Relaxed structures from a DFT study of interstitial As in Si (Fd-3m)

They can include metastable forms and reference structures, such as a clean host or a free molecule. Learned potentials proposed many of the starting structures, and made any amorphous part.

A periodic cell (AsSi216, charge -1), relaxed in HSE06:
217
Lattice="16.3327 0 0 0 0 16.3327 0 -16.3327 0" pbc="T T T"
Si 11.588 -4.758 0.633
Si 0.66 -15.66 0.678
Si 6.108 -15.641 0.694
Si 3.387 -12.928 0.685
Si 8.831 -12.904 0.702
Si 14.271 -12.935 0.68
Si 0.679 -10.214 0.68
Si 6.114 -10.195 0.687
Si 11.568 -10.204 0.686
Si 3.406 -7.488 0.681
Si 8.844 -7.482 0.68
Si 14.303 -7.493 0.676
Si 0.695 -4.777 0.68
Si 6.124 -4.757 0.682
Si 14.269 -2.065 0.658
Si 3.396 -2.041 0.684
Si 11.494 -15.46 0.841
Si 8.702 -2.001 0.777
Si 4.749 -14.281 2.049
Si 15.635 -14.295 2.046
Si 2.034 -11.567 2.048
Si 15.654 -8.85 2.043
Si 4.764 -8.835 2.049
Si 10.208 -8.839 2.044
Si 2.05 -6.128 2.044
Si 7.495 -6.109 2.042
Si 12.93 -6.12 2.022
Si 4.76 -3.396 2.05
Si 15.663 -3.4 2.027
Si 10.233 -3.346 1.975
Si 2.031 -0.679 2.042
Si 12.907 -0.657 2.02
Si 12.925 -11.562 2.053
Si 7.472 -11.547 2.052
Si 7.39 -0.661 2.139
Si 10.169 -14.147 2.191
Si 14.277 -15.655 3.414
Si 3.389 -15.649 3.406
Si 8.821 -15.63 3.437
Si 0.669 -12.931 3.4
Si 6.118 -12.923 3.409
Si 3.401 -10.204 3.403
Si 8.844 -10.192 3.412
Si 14.292 -10.205 3.405
Si 0.682 -7.486 3.399
Si 6.13 -7.47 3.402
Si 11.576 -7.476 3.396
Si 3.403 -4.763 3.405
Si 14.295 -4.76 3.386
Si 8.875 -4.727 3.365
Si 0.679 -2.045 3.404
Si 11.571 -2.018 3.389
Si 11.571 -12.839 3.498
Si 6.067 -2.036 3.467
Si 10.208 -6.107 4.744
Si 12.927 -3.395 4.743
Si 2.032 -14.286 4.764
Si 7.467 -14.277 4.792
Si 12.929 -14.278 4.778
Si 4.759 -11.563 4.769
Si 15.649 -11.569 4.765
Si 10.197 -11.51 4.823
Si 2.041 -8.845 4.765
Si 7.484 -8.832 4.767
Si 12.929 -8.841 4.762
Si 4.768 -6.118 4.766
Si 15.649 -6.124 4.753
Si 2.041 -3.4 4.765
Si 7.494 -3.4 4.755
Si 4.726 -0.669 4.799
Si 10.204 -0.673 4.762
Si 15.653 -0.677 4.763
Si 0.681 -15.655 6.125
Si 6.107 -15.644 6.144
Si 11.566 -15.648 6.126
Si 3.398 -12.929 6.127
Si 8.84 -12.916 6.143
Si 14.293 -12.927 6.133
Si 0.681 -10.21 6.124
Si 6.126 -10.202 6.127
Si 3.407 -7.485 6.123
Si 8.854 -7.471 6.116
Si 14.297 -7.488 6.117
Si 0.681 -4.769 6.116
Si 6.138 -4.761 6.12
Si 11.575 -4.759 6.11
Si 3.394 -2.045 6.136
Si 8.846 -2.037 6.122
Si 14.291 -2.043 6.114
Si 11.574 -10.176 6.153
Si 4.753 -14.284 7.502
Si 10.206 -14.288 7.49
Si 15.654 -14.292 7.486
Si 2.04 -11.57 7.49
Si 7.48 -11.559 7.5
Si 12.93 -11.567 7.489
Si 15.653 -8.851 7.484
Si 4.765 -8.845 7.489
Si 10.206 -8.832 7.488
Si 2.044 -6.126 7.482
Si 7.492 -6.122 7.484
Si 12.934 -6.127 7.47
Si 4.773 -3.403 7.479
Si 10.212 -3.403 7.477
Si 15.655 -3.406 7.473
Si 2.053 -0.677 7.477
Si 7.482 -0.679 7.485
Si 12.933 -0.681 7.48
Si 8.842 -15.652 8.846
Si 14.299 -15.659 8.843
Si 11.572 -12.931 8.848
Si 3.405 -10.21 8.848
Si 14.298 -10.22 8.847
Si 0.686 -7.492 8.843
Si 6.135 -7.487 8.845
Si 11.582 -7.499 8.829
Si 3.419 -4.771 8.837
Si 8.857 -4.765 8.843
Si 14.298 -4.774 8.832
Si 0.716 -2.053 8.81
Si 6.124 -2.042 8.845
Si 11.576 -2.048 8.839
Si 3.396 -15.652 8.856
Si 0.683 -12.937 8.851
Si 6.122 -12.926 8.858
Si 8.851 -10.199 8.85
Si 15.717 -0.686 10.15
Si 2.036 -14.294 10.221
Si 7.486 -14.292 10.213
Si 12.931 -14.298 10.207
Si 4.762 -11.568 10.218
Si 10.209 -11.568 10.206
Si 15.652 -11.584 10.213
Si 2.044 -8.853 10.209
Si 12.936 -8.86 10.198
Si 7.49 -8.845 10.215
Si 10.22 -6.158 10.174
Si 4.775 -6.129 10.205
Si 15.659 -6.132 10.201
Si 2.061 -3.411 10.191
Si 7.487 -3.404 10.201
Si 12.943 -3.414 10.191
Si 4.762 -0.68 10.207
Si 10.208 -0.687 10.195
Si 11.58 -4.818 11.519
Si 14.388 -2.061 11.473
Si 0.672 -15.655 11.578
Si 6.118 -15.651 11.57
Si 11.57 -15.671 11.556
Si 3.401 -12.933 11.575
Si 8.854 -12.932 11.57
Si 14.291 -12.946 11.578
Si 0.684 -10.223 11.567
Si 6.132 -10.21 11.573
Si 11.572 -10.21 11.566
Si 3.417 -7.496 11.563
Si 8.854 -7.483 11.571
Si 14.301 -7.508 11.555
Si 0.709 -4.778 11.551
Si 6.13 -4.763 11.569
Si 3.402 -2.043 11.565
Si 8.844 -2.038 11.559
Si 10.165 -3.502 12.838
Si 13.026 -0.721 12.786
Si 4.76 -14.289 12.94
Si 10.227 -14.288 12.926
Si 2.033 -11.584 12.938
Si 7.487 -11.572 12.938
Si 12.929 -11.573 12.927
Si 4.767 -8.856 12.934
Si 15.662 -8.863 12.927
Si 10.212 -8.85 12.93
Si 12.951 -6.15 12.914
Si 2.06 -6.139 12.924
Si 7.487 -6.123 12.937
Si 4.763 -3.402 12.926
Si 15.687 -3.425 12.905
Si 2.038 -0.686 12.93
Si 7.476 -0.684 12.927
Si 15.614 -14.328 12.958
Si 11.949 -2.468 13.84
Si 8.754 -15.553 14.248
Si 3.393 -15.652 14.295
Si 14.224 -15.709 14.316
Si 0.661 -12.948 14.291
Si 6.091 -12.896 14.303
Si 11.567 -12.92 14.298
Si 3.405 -10.223 14.29
Si 8.846 -10.205 14.295
Si 14.293 -10.216 14.291
Si 0.74 -7.545 14.28
Si 6.123 -7.487 14.292
Si 11.579 -7.491 14.286
Si 14.441 -4.908 14.252
Si 3.407 -4.767 14.289
Si 8.842 -4.767 14.311
Si 0.679 -2.05 14.288
Si 6.112 -2.035 14.291
Si 10.215 -6.135 15.65
Si 13.09 -3.595 15.577
Si 2.043 -3.407 15.65
Si 2.027 -14.296 15.658
Si 12.883 -14.297 15.671
Si 7.436 -14.237 15.663
Si 4.746 -11.556 15.665
Si 10.202 -11.564 15.662
Si 15.646 -11.579 15.659
Si 2.07 -8.879 15.658
Si 12.935 -8.851 15.652
Si 7.483 -8.845 15.655
Si 15.748 -6.216 15.654
Si 4.765 -6.124 15.656
Si 7.472 -3.384 15.653
Si 4.756 -0.674 15.659
Si 15.638 -0.704 15.654
As 11.713 -1.361 15.797
Si 9.757 -0.254 16.032

A periodic cell (AsSi216, charge +3), relaxed in HSE06:
217
Lattice="16.3327 0 0 0 0 16.3327 0 -16.3327 0" pbc="T T T"
Si 0.677 -15.656 0.675
Si 6.122 -15.658 0.669
Si 11.572 -15.66 0.673
Si 3.396 -12.928 0.673
Si 8.846 -12.932 0.669
Si 14.297 -12.933 0.669
Si 0.677 -10.207 0.674
Si 6.119 -10.205 0.673
Si 11.571 -10.208 0.671
Si 3.398 -7.488 0.676
Si 8.845 -7.484 0.672
Si 14.29 -7.488 0.676
Si 0.678 -4.768 0.676
Si 6.123 -4.77 0.675
Si 11.57 -4.769 0.676
Si 3.4 -2.048 0.674
Si 8.848 -2.05 0.674
Si 14.291 -2.048 0.676
Si 4.757 -14.299 2.023
Si 10.211 -14.289 2.023
Si 15.648 -14.296 2.034
Si 2.035 -11.571 2.032
Si 7.491 -11.564 2.023
Si 12.945 -11.563 2.02
Si 4.761 -8.847 2.036
Si 10.217 -8.836 2.025
Si 15.653 -8.846 2.034
Si 2.038 -6.128 2.035
Si 7.484 -6.127 2.035
Si 12.932 -6.126 2.035
Si 4.756 -3.413 2.031
Si 10.206 -3.411 2.034
Si 15.65 -3.409 2.036
Si 2.031 -0.692 2.028
Si 7.477 -0.688 2.026
Si 12.93 -0.687 2.033
Si 8.864 -15.676 3.374
Si 14.29 -15.662 3.393
Si 3.386 -15.649 3.376
Si 0.669 -12.925 3.39
Si 6.102 -12.91 3.37
Si 11.599 -12.946 3.366
Si 3.385 -10.201 3.39
Si 8.837 -10.186 3.374
Si 14.294 -10.206 3.394
Si 0.677 -7.485 3.396
Si 6.119 -7.484 3.393
Si 11.571 -7.483 3.396
Si 3.4 -4.77 3.396
Si 8.848 -4.77 3.395
Si 14.291 -4.768 3.396
Si 6.131 -2.06 3.385
Si 11.576 -2.057 3.388
Si 0.677 -2.049 3.396
Si 2.012 -14.315 4.742
Si 7.489 -14.28 4.695
Si 4.758 -11.559 4.747
Si 10.307 -11.484 4.672
Si 4.704 -0.734 4.71
Si 10.209 -0.7 4.745
Si 12.94 -14.291 4.755
Si 15.647 -11.569 4.757
Si 2.035 -8.844 4.759
Si 7.491 -8.835 4.753
Si 12.945 -8.832 4.751
Si 4.759 -6.129 4.757
Si 10.208 -6.127 4.757
Si 15.653 -6.125 4.757
Si 2.031 -3.417 4.752
Si 7.477 -3.419 4.756
Si 12.93 -3.411 4.758
Si 15.645 -0.692 4.753
Si 8.923 -12.835 6.024
Si 0.658 -15.658 6.119
Si 6.112 -15.718 6.059
Si 11.586 -15.687 6.09
Si 3.322 -12.879 6.067
Si 14.292 -12.932 6.12
Si 0.669 -10.202 6.113
Si 6.102 -10.182 6.098
Si 11.599 -10.178 6.134
Si 3.396 -7.484 6.117
Si 8.846 -7.481 6.12
Si 14.297 -7.48 6.121
Si 0.677 -4.77 6.121
Si 6.122 -4.775 6.12
Si 11.572 -4.772 6.117
Si 3.386 -2.068 6.128
Si 8.864 -2.07 6.101
Si 14.29 -2.052 6.116
As 4.684 -14.294 7.483
Si 7.676 -14.295 7.482
Si 10.283 -14.294 7.483
Si 15.643 -14.294 7.483
Si 2.012 -11.554 7.504
Si 12.94 -11.567 7.479
Si 7.49 -11.506 7.469
Si 4.757 -8.834 7.488
Si 10.211 -8.835 7.478
Si 15.648 -8.846 7.485
Si 2.037 -6.128 7.483
Si 7.484 -6.128 7.483
Si 12.931 -6.128 7.483
Si 4.757 -3.422 7.478
Si 10.211 -3.421 7.488
Si 15.648 -3.41 7.481
Si 2.012 -0.702 7.462
Si 7.49 -0.75 7.497
Si 12.94 -0.689 7.487
Si 14.292 -15.657 8.845
Si 0.658 -12.93 8.847
Si 3.386 -10.188 8.838
Si 14.29 -10.204 8.85
Si 0.677 -7.486 8.844
Si 6.122 -7.481 8.846
Si 11.572 -7.484 8.848
Si 3.396 -4.772 8.849
Si 8.846 -4.775 8.845
Si 14.297 -4.776 8.844
Si 11.599 -2.078 8.831
Si 8.923 -15.753 8.942
Si 3.322 -15.71 8.898
Si 6.112 -12.871 8.906
Si 11.586 -12.902 8.875
Si 8.864 -10.186 8.864
Si 0.669 -2.054 8.852
Si 6.102 -2.074 8.867
Si 2.012 -14.273 10.223
Si 12.94 -14.298 10.211
Si 10.209 -11.556 10.221
Si 15.645 -11.564 10.213
Si 2.031 -8.839 10.214
Si 7.477 -8.837 10.209
Si 12.93 -8.845 10.208
Si 4.759 -6.127 10.209
Si 10.208 -6.129 10.208
Si 15.653 -6.131 10.208
Si 2.035 -3.412 10.206
Si 7.491 -3.421 10.213
Si 12.945 -3.424 10.215
Si 4.758 -0.697 10.218
Si 15.647 -0.687 10.208
Si 7.49 -14.308 10.271
Si 4.704 -11.522 10.255
Si 10.307 -0.772 10.293
Si 0.669 -15.664 11.575
Si 6.102 -15.679 11.595
Si 11.599 -15.643 11.599
Si 3.386 -12.939 11.589
Si 8.864 -12.913 11.591
Si 14.29 -12.927 11.573
Si 0.676 -10.207 11.57
Si 6.131 -10.196 11.581
Si 11.576 -10.199 11.578
Si 3.4 -7.486 11.569
Si 8.848 -7.486 11.571
Si 14.291 -7.488 11.569
Si 0.677 -4.771 11.57
Si 6.119 -4.772 11.572
Si 11.571 -4.773 11.569
Si 3.385 -2.055 11.576
Si 8.837 -2.07 11.591
Si 14.294 -2.05 11.571
Si 4.757 -14.289 12.943
Si 10.211 -14.299 12.942
Si 15.648 -14.292 12.931
Si 2.031 -11.564 12.938
Si 7.477 -11.568 12.94
Si 12.93 -11.569 12.932
Si 4.756 -8.843 12.934
Si 10.206 -8.845 12.932
Si 15.65 -8.847 12.93
Si 2.038 -6.128 12.93
Si 7.484 -6.129 12.93
Si 12.932 -6.13 12.93
Si 4.761 -3.408 12.93
Si 10.217 -3.42 12.941
Si 15.653 -3.41 12.931
Si 2.035 -0.685 12.933
Si 7.491 -0.692 12.942
Si 12.945 -0.694 12.945
Si 3.396 -15.66 14.293
Si 8.846 -15.657 14.296
Si 14.297 -15.656 14.297
Si 0.677 -12.933 14.291
Si 6.122 -12.931 14.296
Si 11.572 -12.929 14.293
Si 3.4 -10.208 14.292
Si 8.848 -10.206 14.291
Si 14.291 -10.208 14.289
Si 0.678 -7.488 14.289
Si 6.123 -7.486 14.291
Si 11.57 -7.487 14.29
Si 3.398 -4.768 14.29
Si 8.845 -4.772 14.293
Si 14.29 -4.768 14.29
Si 6.119 -2.051 14.293
Si 0.677 -2.049 14.292
Si 11.571 -2.048 14.294
Si 2.037 -14.294 15.649
Si 7.484 -14.294 15.649
Si 12.931 -14.294 15.649
Si 10.208 -11.569 15.648
Si 15.653 -11.569 15.646
Si 2.038 -8.847 15.649
Si 7.484 -8.847 15.648
Si 12.932 -8.847 15.647
Si 4.76 -6.128 15.649
Si 10.21 -6.128 15.649
Si 15.651 -6.128 15.649
Si 2.038 -3.409 15.649
Si 7.484 -3.409 15.65
Si 4.759 -0.688 15.648
Si 4.759 -11.568 15.65
Si 12.932 -3.409 15.651
Si 10.208 -0.687 15.65
Si 15.653 -0.687 15.652

A periodic cell (AsSi216, charge +1), relaxed in HSE06:
217
Lattice="16.3327 0 0 0 0 16.3327 0 -16.3327 0" pbc="T T T"
Si 9.239 -16.043 0.052
Si 6.102 -15.614 0.641
Si 8.808 -12.907 0.642
Si 0.691 -15.658 0.68
Si 3.393 -12.923 0.675
Si 14.299 -12.94 0.688
Si 0.683 -10.214 0.679
Si 6.117 -10.199 0.675
Si 11.573 -10.212 0.679
Si 3.409 -7.488 0.679
Si 8.852 -7.497 0.68
Si 14.304 -7.503 0.678
Si 0.698 -4.776 0.678
Si 6.135 -4.772 0.688
Si 11.594 -4.789 0.669
Si 14.316 -2.067 0.669
Si 3.406 -2.046 0.679
Si 11.745 -15.581 0.809
Si 8.776 -2.218 0.809
Si 4.753 -14.281 2.04
Si 10.158 -14.288 2.017
Si 15.667 -14.301 2.046
Si 2.041 -11.569 2.044
Si 7.476 -11.559 2.04
Si 12.933 -11.574 2.038
Si 10.214 -8.854 2.042
Si 15.659 -8.858 2.043
Si 4.764 -8.846 2.044
Si 2.053 -6.132 2.043
Si 7.495 -6.139 2.046
Si 12.945 -6.144 2.042
Si 4.769 -3.406 2.037
Si 15.671 -3.418 2.042
Si 2.049 -0.686 2.042
Si 7.484 -0.63 2.016
Si 10.245 -3.496 2.12
Si 13.024 -0.717 2.12
Si 3.406 -15.655 3.401
Si 8.852 -15.657 3.423
Si 0.687 -12.933 3.404
Si 6.126 -12.931 3.399
Si 11.573 -12.932 3.394
Si 3.406 -10.211 3.4
Si 8.85 -10.212 3.401
Si 14.299 -10.219 3.401
Si 0.688 -7.493 3.399
Si 6.127 -7.493 3.404
Si 11.578 -7.5 3.404
Si 3.414 -4.771 3.401
Si 14.3 -4.773 3.4
Si 0.694 -2.051 3.404
Si 11.579 -2.051 3.429
Si 6.128 -2.045 3.393
Si 14.35 -15.653 3.455
Si 8.848 -4.823 3.455
Si 2.048 -14.296 4.764
Si 7.484 -14.29 4.768
Si 12.933 -14.297 4.761
Si 4.766 -11.572 4.761
Si 10.209 -11.575 4.76
Si 15.655 -11.578 4.764
Si 2.046 -8.852 4.761
Si 7.49 -8.853 4.764
Si 12.939 -8.86 4.761
Si 10.225 -6.164 4.795
Si 4.773 -6.128 4.764
Si 15.661 -6.133 4.761
Si 2.054 -3.411 4.761
Si 7.491 -3.405 4.761
Si 12.945 -3.418 4.775
Si 4.77 -0.682 4.759
Si 10.214 -0.687 4.779
Si 15.691 -0.697 4.795
Si 0.702 -15.656 6.14
Si 6.128 -15.657 6.123
Si 11.578 -15.654 6.128
Si 3.407 -12.933 6.121
Si 8.852 -12.933 6.124
Si 14.29 -12.936 6.122
Si 0.685 -10.213 6.12
Si 6.128 -10.213 6.121
Si 11.574 -10.217 6.12
Si 3.408 -7.49 6.12
Si 8.85 -7.508 6.14
Si 14.299 -7.495 6.12
Si 0.69 -4.772 6.12
Si 6.131 -4.763 6.122
Si 11.579 -4.777 6.133
Si 8.849 -2.05 6.128
Si 14.304 -2.051 6.133
Si 3.412 -2.046 6.12
Si 4.767 -14.294 7.481
Si 10.212 -14.295 7.483
Si 15.652 -14.298 7.481
Si 2.044 -11.573 7.48
Si 7.489 -11.573 7.481
Si 12.932 -11.576 7.482
Si 10.214 -8.864 7.488
Si 15.658 -8.854 7.481
Si 4.768 -8.849 7.48
Si 2.049 -6.131 7.481
Si 7.493 -6.124 7.481
Si 12.942 -6.137 7.487
Si 4.771 -3.405 7.482
Si 10.214 -3.41 7.485
Si 15.664 -3.415 7.487
Si 2.059 -0.687 7.488
Si 7.489 -0.684 7.483
Si 12.938 -0.687 7.485
Si 3.408 -15.653 8.842
Si 8.848 -15.654 8.842
Si 14.294 -15.659 8.846
Si 0.677 -12.933 8.835
Si 6.127 -12.932 8.841
Si 11.569 -12.932 8.844
Si 3.405 -10.21 8.838
Si 8.848 -10.214 8.843
Si 14.294 -10.216 8.838
Si 0.687 -7.492 8.84
Si 6.128 -7.483 8.835
Si 11.577 -7.499 8.84
Si 3.41 -4.767 8.838
Si 8.853 -4.767 8.846
Si 14.303 -4.776 8.845
Si 0.694 -2.05 8.84
Si 6.127 -2.042 8.844
Si 11.575 -2.048 8.843
Si 2.037 -14.293 10.191
Si 7.487 -14.293 10.203
Si 12.931 -14.293 10.203
Si 4.764 -11.569 10.198
Si 10.208 -11.568 10.201
Si 15.653 -11.574 10.2
Si 2.046 -8.851 10.202
Si 12.936 -8.859 10.2
Si 7.488 -8.842 10.191
Si 4.769 -6.126 10.2
Si 10.215 -6.138 10.196
Si 15.662 -6.135 10.206
Si 2.053 -3.409 10.2
Si 7.488 -3.404 10.203
Si 12.939 -3.412 10.198
Si 4.762 -0.681 10.201
Si 10.211 -0.684 10.198
Si 15.666 -0.688 10.195
Si 3.388 -12.927 11.548
Si 6.121 -10.194 11.548
Si 0.688 -15.658 11.557
Si 11.561 -15.652 11.561
Si 6.113 -15.645 11.557
Si 8.84 -12.918 11.557
Si 14.294 -12.935 11.563
Si 0.68 -10.213 11.559
Si 11.572 -10.214 11.563
Si 3.407 -7.485 11.559
Si 8.853 -7.494 11.557
Si 14.299 -7.502 11.558
Si 0.697 -4.772 11.558
Si 6.13 -4.766 11.563
Si 11.586 -4.786 11.552
Si 14.313 -2.059 11.552
Si 3.408 -2.045 11.563
Si 8.847 -2.034 11.56
Si 4.74 -14.282 12.909
Si 10.216 -14.264 12.911
Si 15.664 -14.293 12.915
Si 2.037 -11.568 12.921
Si 12.937 -11.572 12.923
Si 7.477 -11.545 12.909
Si 10.213 -8.851 12.921
Si 15.658 -8.856 12.926
Si 4.763 -8.843 12.921
Si 2.051 -6.13 12.926
Si 7.488 -6.137 12.915
Si 12.944 -6.146 12.921
Si 4.766 -3.41 12.923
Si 10.189 -3.439 12.891
Si 15.673 -3.417 12.921
Si 2.045 -0.685 12.921
Si 7.458 -0.689 12.911
Si 12.966 -0.661 12.891
Si 11.724 -2.197 14.145
Si 8.69 -15.497 14.192
Si 6.014 -12.819 14.239
Si 14.324 -15.668 14.28
Si 3.397 -15.65 14.279
Si 0.684 -12.934 14.285
Si 11.564 -12.919 14.286
Si 3.375 -10.18 14.277
Si 8.844 -10.203 14.279
Si 14.297 -10.216 14.289
Si 0.696 -7.502 14.282
Si 6.128 -7.489 14.285
Si 11.579 -7.499 14.284
Si 3.411 -4.77 14.289
Si 8.862 -4.797 14.28
Si 14.366 -4.838 14.269
Si 0.694 -2.052 14.284
Si 6.113 -2.037 14.286
Si 2.042 -14.293 15.647
Si 12.96 -14.285 15.605
Si 7.346 -14.152 15.576
Si 10.204 -11.557 15.646
Si 15.656 -11.578 15.649
Si 12.937 -8.857 15.649
Si 7.487 -8.848 15.648
Si 4.773 -6.129 15.649
Si 13.024 -3.497 15.62
Si 2.051 -3.41 15.649
Si 7.48 -3.432 15.605
Si 4.752 -0.677 15.645
Si 4.707 -11.513 15.654
Si 2.037 -8.843 15.652
Si 15.692 -6.165 15.658
Si 10.221 -6.146 15.653
Si 15.673 -0.694 15.653
As 10.936 -1.409 16.229

A periodic cell (AsSi216, charge -1), relaxed in HSE06:
217
Lattice="16.3327 0 0 0 0 16.3327 0 -16.3327 0" pbc="T T T"
Si 11.585 -4.759 0.634
Si 0.657 -15.661 0.679
Si 6.105 -15.642 0.695
Si 3.384 -12.929 0.685
Si 8.829 -12.905 0.703
Si 14.269 -12.936 0.681
Si 0.676 -10.215 0.681
Si 6.112 -10.196 0.688
Si 11.566 -10.205 0.687
Si 3.403 -7.489 0.682
Si 8.842 -7.483 0.681
Si 14.3 -7.494 0.676
Si 0.692 -4.777 0.681
Si 6.121 -4.758 0.683
Si 14.267 -2.066 0.659
Si 3.394 -2.042 0.685
Si 11.491 -15.46 0.842
Si 8.7 -2.003 0.778
Si 4.746 -14.282 2.05
Si 15.632 -14.296 2.047
Si 2.031 -11.568 2.049
Si 15.652 -8.851 2.044
Si 10.205 -8.84 2.045
Si 2.047 -6.129 2.044
Si 7.492 -6.11 2.043
Si 12.927 -6.121 2.023
Si 15.661 -3.401 2.028
Si 10.23 -3.347 1.976
Si 2.028 -0.68 2.043
Si 12.905 -0.658 2.021
Si 12.922 -11.563 2.055
Si 7.47 -11.548 2.053
Si 4.762 -8.836 2.05
Si 4.757 -3.397 2.051
Si 7.388 -0.662 2.14
Si 10.166 -14.148 2.193
Si 3.387 -15.65 3.407
Si 14.274 -15.656 3.415
Si 8.819 -15.631 3.438
Si 0.667 -12.932 3.401
Si 6.115 -12.924 3.41
Si 3.398 -10.205 3.404
Si 8.842 -10.193 3.413
Si 14.29 -10.206 3.406
Si 0.68 -7.487 3.4
Si 6.127 -7.471 3.403
Si 11.573 -7.477 3.397
Si 3.4 -4.764 3.406
Si 14.293 -4.761 3.386
Si 8.873 -4.728 3.366
Si 0.677 -2.046 3.405
Si 11.569 -2.019 3.39
Si 11.568 -12.84 3.499
Si 6.064 -2.037 3.468
Si 10.205 -6.108 4.745
Si 12.925 -3.396 4.744
Si 2.03 -14.287 4.765
Si 7.465 -14.278 4.793
Si 12.927 -14.279 4.779
Si 4.757 -11.564 4.77
Si 15.646 -11.57 4.767
Si 10.195 -11.511 4.824
Si 2.038 -8.846 4.766
Si 7.481 -8.833 4.768
Si 12.927 -8.842 4.763
Si 4.765 -6.119 4.767
Si 15.647 -6.125 4.754
Si 2.039 -3.401 4.766
Si 7.492 -3.401 4.756
Si 4.724 -0.67 4.8
Si 10.202 -0.674 4.763
Si 15.651 -0.678 4.764
Si 0.679 -15.656 6.126
Si 6.105 -15.645 6.145
Si 11.564 -15.649 6.127
Si 3.396 -12.929 6.128
Si 8.838 -12.917 6.144
Si 14.29 -12.928 6.134
Si 0.679 -10.211 6.125
Si 6.123 -10.203 6.128
Si 3.404 -7.486 6.124
Si 8.852 -7.472 6.117
Si 14.295 -7.489 6.118
Si 0.678 -4.77 6.117
Si 6.136 -4.762 6.121
Si 11.572 -4.76 6.111
Si 3.392 -2.046 6.137
Si 8.844 -2.038 6.123
Si 14.288 -2.044 6.115
Si 11.572 -10.177 6.154
Si 4.751 -14.285 7.503
Si 10.203 -14.289 7.491
Si 15.652 -14.293 7.487
Si 2.037 -11.571 7.491
Si 7.477 -11.56 7.501
Si 12.928 -11.568 7.49
Si 15.65 -8.852 7.485
Si 4.763 -8.846 7.49
Si 10.204 -8.833 7.489
Si 2.042 -6.127 7.483
Si 7.489 -6.123 7.485
Si 12.931 -6.128 7.471
Si 4.77 -3.404 7.48
Si 10.209 -3.404 7.477
Si 15.653 -3.407 7.474
Si 2.051 -0.678 7.478
Si 7.479 -0.68 7.486
Si 12.93 -0.683 7.481
Si 8.84 -15.653 8.847
Si 14.297 -15.66 8.844
Si 11.57 -12.932 8.849
Si 3.403 -10.211 8.849
Si 14.296 -10.221 8.848
Si 0.683 -7.493 8.844
Si 6.133 -7.488 8.846
Si 11.579 -7.5 8.83
Si 3.417 -4.772 8.838
Si 8.854 -4.767 8.844
Si 14.296 -4.775 8.833
Si 0.714 -2.054 8.811
Si 6.121 -2.043 8.846
Si 11.574 -2.049 8.84
Si 3.393 -15.653 8.857
Si 0.68 -12.938 8.852
Si 6.119 -12.927 8.859
Si 8.848 -10.2 8.851
Si 2.034 -14.295 10.222
Si 7.483 -14.293 10.214
Si 12.929 -14.299 10.208
Si 4.759 -11.569 10.219
Si 10.206 -11.569 10.207
Si 15.649 -11.585 10.214
Si 2.041 -8.854 10.21
Si 12.934 -8.861 10.199
Si 7.488 -8.846 10.216
Si 10.217 -6.159 10.175
Si 4.772 -6.13 10.206
Si 15.656 -6.133 10.202
Si 2.058 -3.412 10.192
Si 7.485 -3.405 10.202
Si 12.941 -3.415 10.192
Si 4.759 -0.681 10.208
Si 10.205 -0.688 10.196
Si 15.714 -0.687 10.151
Si 11.578 -4.818 11.52
Si 14.386 -2.062 11.474
Si 0.669 -15.656 11.579
Si 6.115 -15.652 11.571
Si 11.568 -15.672 11.557
Si 3.398 -12.934 11.576
Si 8.851 -12.933 11.571
Si 14.288 -12.947 11.579
Si 0.681 -10.224 11.568
Si 6.129 -10.211 11.574
Si 11.57 -10.211 11.567
Si 3.414 -7.496 11.564
Si 8.852 -7.484 11.572
Si 14.299 -7.509 11.556
Si 0.706 -4.779 11.552
Si 6.127 -4.764 11.57
Si 3.399 -2.044 11.566
Si 8.841 -2.039 11.56
Si 10.162 -3.503 12.839
Si 13.024 -0.722 12.786
Si 4.757 -14.29 12.941
Si 10.225 -14.289 12.927
Si 2.03 -11.585 12.939
Si 7.485 -11.573 12.939
Si 12.927 -11.574 12.928
Si 4.764 -8.857 12.935
Si 10.209 -8.851 12.931
Si 15.659 -8.864 12.928
Si 12.949 -6.151 12.915
Si 2.058 -6.14 12.925
Si 7.485 -6.124 12.938
Si 4.76 -3.403 12.927
Si 15.684 -3.426 12.906
Si 2.036 -0.687 12.931
Si 7.473 -0.685 12.928
Si 15.611 -14.329 12.959
Si 11.946 -2.469 13.841
Si 8.752 -15.554 14.249
Si 3.391 -15.653 14.296
Si 14.222 -15.71 14.317
Si 0.658 -12.949 14.292
Si 6.088 -12.898 14.304
Si 11.564 -12.921 14.299
Si 3.402 -10.224 14.29
Si 8.844 -10.206 14.296
Si 14.291 -10.217 14.292
Si 0.737 -7.546 14.281
Si 6.12 -7.488 14.293
Si 11.576 -7.492 14.287
Si 14.438 -4.909 14.253
Si 3.404 -4.767 14.29
Si 8.84 -4.768 14.312
Si 0.676 -2.051 14.289
Si 6.109 -2.036 14.292
Si 13.087 -3.596 15.578
Si 2.024 -14.297 15.659
Si 12.88 -14.297 15.672
Si 7.434 -14.238 15.664
Si 4.743 -11.557 15.666
Si 10.2 -11.565 15.663
Si 15.643 -11.58 15.66
Si 2.067 -8.88 15.659
Si 12.932 -8.852 15.653
Si 7.48 -8.846 15.656
Si 15.745 -6.217 15.655
Si 4.762 -6.125 15.657
Si 10.212 -6.136 15.651
Si 2.041 -3.408 15.651
Si 7.47 -3.385 15.654
Si 4.754 -0.675 15.66
Si 15.635 -0.705 15.656
As 11.711 -1.362 15.798
Si 9.754 -0.256 16.033
